Relaxed structures from a DFT study of gaseous Ir(thd)(CO); name: carbonyl(2,2,6,6-tetramethyl-3,5-heptanedionato)iridium

They can include metastable forms and fragments. An ion may have rearranged or come apart. Learned potentials proposed many of the starting structures.

The neutral form of Ir(thd)(CO) (12 C, 19 H, 1 Ir and 3 O atoms, singlet), relaxed in ωB97X-D3(BJ):
35
pbc="F F F"
Ir 0.787 2.73 -1.199
C 0.811 -2.767 -1.065
C 1.314 -1.514 -1.791
C 0.816 -1.534 -3.248
C 2.855 -1.495 -1.766
C 0.827 -0.207 -1.153
O 1.229 0.849 -1.748
C 0.008 -0.196 -0.011
C -0.488 0.937 0.648
C -1.375 0.821 1.899
C -1.654 -0.63 2.307
C -0.651 1.542 3.053
C -2.71 1.528 1.597
O -0.285 2.164 0.324
H -0.289 -2.829 -1.069
H 1.197 -3.662 -1.576
H 1.159 -2.804 -0.021
H -0.285 -1.533 -3.288
H 1.176 -2.445 -3.753
H 1.183 -0.659 -3.802
H 3.246 -0.618 -2.302
H 3.247 -2.404 -2.248
H 3.232 -1.465 -0.731
H -0.269 -1.157 0.405
H -2.184 -1.184 1.516
H -2.294 -0.635 3.203
H -0.729 -1.172 2.556
H -0.465 2.596 2.805
H 0.316 1.061 3.272
H -1.27 1.499 3.963
H -2.548 2.582 1.332
H -3.362 1.484 2.484
H -3.235 1.038 0.761
C 0.453 4.488 -0.803
O 0.239 5.591 -0.55

The cation of Ir(thd)(CO) (12 C, 19 H, 1 Ir and 3 O atoms, charge +1, doublet), relaxed in ωB97X-D3(BJ):
35
pbc="F F F"
Ir 0.814 2.707 -1.152
C 0.795 -2.75 -1.122
C 1.306 -1.487 -1.825
C 0.797 -1.464 -3.282
C 2.848 -1.47 -1.803
C 0.825 -0.208 -1.154
O 1.233 0.877 -1.719
C 0.004 -0.205 -0.012
C -0.483 0.908 0.668
C -1.367 0.793 1.915
C -2.695 1.521 1.623
C -1.658 -0.666 2.289
C -0.625 1.482 3.079
O -0.266 2.159 0.362
H -0.304 -2.812 -1.129
H 1.176 -3.633 -1.655
H 1.15 -2.816 -0.082
H -0.304 -1.446 -3.321
H 1.138 -2.374 -3.797
H 1.185 -0.594 -3.831
H 3.249 -0.599 -2.342
H 3.226 -2.379 -2.293
H 3.233 -1.457 -0.771
H -0.281 -1.172 0.384
H -2.534 2.587 1.408
H -3.348 1.444 2.505
H -3.222 1.063 0.771
H -0.74 -1.222 2.532
H -2.199 -1.197 1.491
H -2.296 -0.679 3.184
H 0.342 0.995 3.279
H -1.237 1.406 3.99
H -0.45 2.547 2.873
C 0.46 4.539 -0.682
O 0.23 5.602 -0.379

The anion of Ir(thd)(CO) (12 C, 19 H, 1 Ir and 3 O atoms, charge -1, doublet), relaxed in ωB97X-D3(BJ):
35
pbc="F F F"
Ir 0.487 2.927 -1.715
C 0.562 -1.647 -3.154
C 1.222 -1.467 -1.775
C 2.742 -1.301 -1.951
C 0.948 -2.711 -0.921
C 0.679 -0.148 -1.171
O 0.923 0.865 -1.896
C -0.002 -0.151 0.051
C -0.547 1 0.7
C -1.267 0.77 2.059
C -2.457 -0.185 1.858
C -0.276 0.168 3.072
C -1.784 2.11 2.596
O -0.499 2.17 0.278
H 0.747 -0.765 -3.783
H 0.966 -2.541 -3.661
H -0.529 -1.771 -3.052
H 2.961 -0.413 -2.561
H 3.173 -2.191 -2.444
H 3.238 -1.174 -0.974
H 1.415 -2.632 0.074
H 1.366 -3.601 -1.419
H -0.132 -2.879 -0.782
H -0.131 -1.104 0.555
H -3.153 0.214 1.102
H -3.012 -0.308 2.804
H -2.132 -1.181 1.521
H 0.602 0.823 3.193
H 0.084 -0.822 2.754
H -0.76 0.056 4.058
H -0.958 2.822 2.74
H -2.296 1.955 3.562
H -2.486 2.574 1.89
C 0.239 4.687 -1.788
O 0.065 5.851 -1.819
